Relaxed surfaces of SnGe (R-3m)

Miller indices refer to the conventional cell with roughly a = 4.3 Å, c = 21.2 Å. A slab's termination, or an adsorbate's site, needn't be the most stable one. Unless it was free, the lattice is the bulk crystal's, which may come from another functional.

A (0001) slab (8 Ge and 8 Sn atoms), relaxed in r2SCAN:
16
Lattice="4.3331 0 0 0 7.5052 0 0 0 25.6099" pbc="T T F"
Sn 2.157 3.637 6.63
Sn 4.323 7.227 7.729
Ge 4.323 4.607 7.947
Ge 2.157 1.251 7.99
Ge 4.323 5.066 10.425
Ge 2.157 1.275 10.484
Sn 4.323 2.549 11.379
Sn 2.157 6.282 11.386
Sn 4.323 2.489 14.238
Sn 2.157 6.262 14.231
Ge 2.157 3.763 15.133
Ge 4.323 7.477 15.193
Ge 2.157 3.787 17.627
Ge 4.323 0.431 17.67
Sn 4.323 5.316 17.888
Sn 2.157 1.402 18.988

A (10-14) slab (10 Ge and 10 Sn atoms), relaxed in r2SCAN:
20
Lattice="4.3331 0 0 0 8.6756 0 0 0 28.1881" pbc="T T F"
Ge 0 8.104 6.904
Sn 0 1.931 7.785
Sn 2.167 7.78 8.55
Ge 2.167 3.074 8.793
Sn 2.167 5.387 10.156
Ge 2.167 1.087 10.37
Ge 0 5.33 11.717
Sn 0 1.17 11.889
Ge 0 3.423 13.278
Sn 0 7.424 13.373
Sn 2.167 3.416 14.815
Ge 2.167 7.416 14.91
Sn 2.167 0.994 16.299
Ge 2.167 5.51 16.471
Ge 0 1.078 17.818
Sn 0 5.453 18.032
Ge 0 7.766 19.395
Sn 0 3.06 19.639
Sn 2.167 0.234 20.403
Ge 2.167 2.735 21.284

A (01-12) slab (8 Ge and 8 Sn atoms), relaxed in r2SCAN:
16
Lattice="4.3331 0 0 0 7.5159 0 0 0 25.8428" pbc="T T F"
Ge 2.167 7.346 6.77
Sn 0 3.595 7.74
Ge 2.167 2.077 7.864
Sn 0 6.431 8.093
Sn 2.167 2.433 10.6
Ge 0 6.369 10.761
Ge 0 1.185 11.554
Sn 2.167 5.1 11.626
Sn 0 1.189 14.216
Ge 2.167 5.104 14.289
Ge 2.167 7.436 15.082
Sn 0 3.855 15.243
Sn 2.167 7.373 17.75
Ge 0 4.211 17.979
Sn 2.167 2.693 18.102
Ge 0 6.458 19.073

A (10-17) slab (28 Ge and 28 Sn atoms), relaxed in r2SCAN with the first 24 atoms held:
56
Lattice="8.6662 0 0 -2.1666 11.265 0 0 0 29.9246" pbc="T T F"
Ge 2.167 0.483 11.862
Ge 6.5 0.483 11.862
Ge 0 4.949 12.309
Ge 4.333 4.949 12.309
Sn 0 7.453 13.191
Sn 4.333 7.453 13.191
Sn 0 0.895 13.341
Sn 4.333 0.895 13.341
Ge 0 3.4 14.223
Ge 4.333 3.4 14.223
Ge 2.167 7.865 14.67
Ge 6.5 7.865 14.67
Sn 2.167 10.37 15.552
Sn 6.5 10.37 15.552
Sn 2.167 3.812 15.702
Sn 6.5 3.812 15.702
Ge 2.167 6.316 16.584
Ge 6.5 6.316 16.584
Ge 0 10.782 17.031
Ge 4.333 10.782 17.031
Sn 2.167 2.022 17.913
Sn 6.5 2.022 17.913
Sn 0 6.729 18.063
Sn 4.333 6.729 18.063
Ge -0.054 4.895 7.113
Ge 2.99 10.682 7.506
Ge 4.261 4.816 8.031
Ge 5.378 10.91 8.209
Sn -0.06 2.177 8.373
Sn 4.37 1.937 8.546
Sn 6.555 6.15 8.456
Sn 1.985 6.198 8.467
Ge 6.412 8.848 9.309
Ge 2.218 8.923 9.275
Ge 2.106 2.033 9.951
Ge 6.531 2.141 10.066
Sn 2.184 4.542 10.838
Sn -0.014 9.238 10.829
Sn 6.498 4.628 10.895
Sn 4.297 9.197 10.952
Ge -0.038 9.272 18.984
Ge 4.358 9.253 19.025
Ge 0.016 2.319 19.367
Ge 4.331 2.41 19.378
Sn -0.042 4.843 20.172
Sn 4.282 4.919 20.249
Sn 2.143 9.639 20.529
Sn 6.512 9.5 20.652
Ge 0.13 0.944 21.45
Ge 4.103 1.012 21.447
Ge 6.48 4.969 21.748
Ge 2.133 4.805 21.827
Sn 6.465 2.179 22.059
Sn 1.153 7.267 22.08
Sn 6.992 7.482 22.938
Sn 2.083 2.141 22.992

A (02-21) slab (14 Ge and 14 Sn atoms), relaxed in r2SCAN:
28
Lattice="4.3331 0 0 -2.1666 14.2298 0 0 0 27.1132" pbc="T T F"
Sn 0 0.174 7.38
Ge 0 12.809 8.014
Sn 2.167 5.649 8.431
Ge 0 10.432 8.491
Sn 2.167 8.819 8.916
Ge 0 1.909 9.601
Ge 0 4.473 9.646
Sn 0 12.438 10.75
Sn 2.167 1.108 10.988
Ge 2.167 9.087 11.566
Ge 2.167 11.514 11.962
Sn 0 5.13 12.268
Sn 0 7.967 12.604
Ge 2.167 4.202 13.54
Ge 2.167 1.758 13.573
Sn 2.167 12.223 14.51
Sn 0 0.83 14.846
Ge 0 8.676 15.152
Ge 0 11.104 15.547
Sn 2.167 4.852 16.125
Sn 2.167 7.753 16.363
Ge 0 1.487 17.467
Ge 0 4.051 17.512
Sn 0 11.371 18.197
Ge 2.167 9.758 18.622
Sn 2.167 0.311 18.682
Ge 2.167 7.382 19.099
Sn 0 5.787 19.733

A (01-18) slab (14 Ge and 14 Sn atoms), relaxed in r2SCAN:
28
Lattice="4.3331 0 0 0 12.2625 0 0 0 27.453" pbc="T T F"
Ge 2.167 9.553 6.752
Ge 0 5.773 6.93
Sn 0 10.87 7.612
Sn 2.167 4.439 7.761
Ge 0 6.821 9.238
Sn 2.167 8.452 9.249
Sn 0 0.824 9.418
Ge 2.167 2.372 9.419
Ge 2.167 3.792 11.468
Sn 0 5.348 11.458
Sn 2.167 10.048 11.618
Ge 0 11.599 11.643
Ge 0 0.744 13.666
Sn 2.167 2.279 13.666
Sn 0 6.987 13.787
Ge 2.167 8.522 13.787
Ge 2.167 9.93 15.81
Sn 0 11.481 15.835
Sn 2.167 3.918 15.995
Ge 0 5.475 15.985
Ge 0 6.894 18.034
Sn 2.167 8.442 18.035
Sn 0 0.814 18.204
Ge 2.167 2.446 18.215
Sn 0 4.827 19.692
Sn 2.167 10.659 19.841
Ge 2.167 3.493 20.523
Ge 0 11.975 20.701

A (11-26) slab (14 Ge and 14 Sn atoms), relaxed in r2SCAN:
28
Lattice="7.5052 0 0 2.5017 8.307 0 0 0 25.9349" pbc="T T F"
Ge 5.009 1.143 6.891
Sn 6.576 6.789 7.016
Sn 3.038 2.392 8.053
Ge 4.263 6.91 8.257
Ge 1.098 0.806 8.991
Sn 2.543 5.052 9.094
Sn 6.014 1.491 9.404
Ge 7.471 5.845 9.416
Sn 6.24 3.937 10.853
Ge 7.527 7.836 10.883
Sn 2.487 0.244 11.288
Ge 3.758 4.676 11.44
Sn 2.526 2.717 12.726
Ge 3.729 6.735 12.783
Ge 7.529 3.495 13.152
Sn 8.732 7.512 13.209
Ge 7.499 5.554 14.495
Sn 6.269 1.679 14.647
Ge 3.731 2.394 15.052
Sn 5.017 6.292 15.082
Sn 2.742 0.432 16.531
Ge 3.787 4.385 16.519
Sn 8.715 5.177 16.84
Ge 7.658 1.116 16.944
Ge 6.994 3.32 17.678
Sn 8.22 7.838 17.882
Sn 4.682 3.441 18.919
Ge 3.747 0.779 19.044
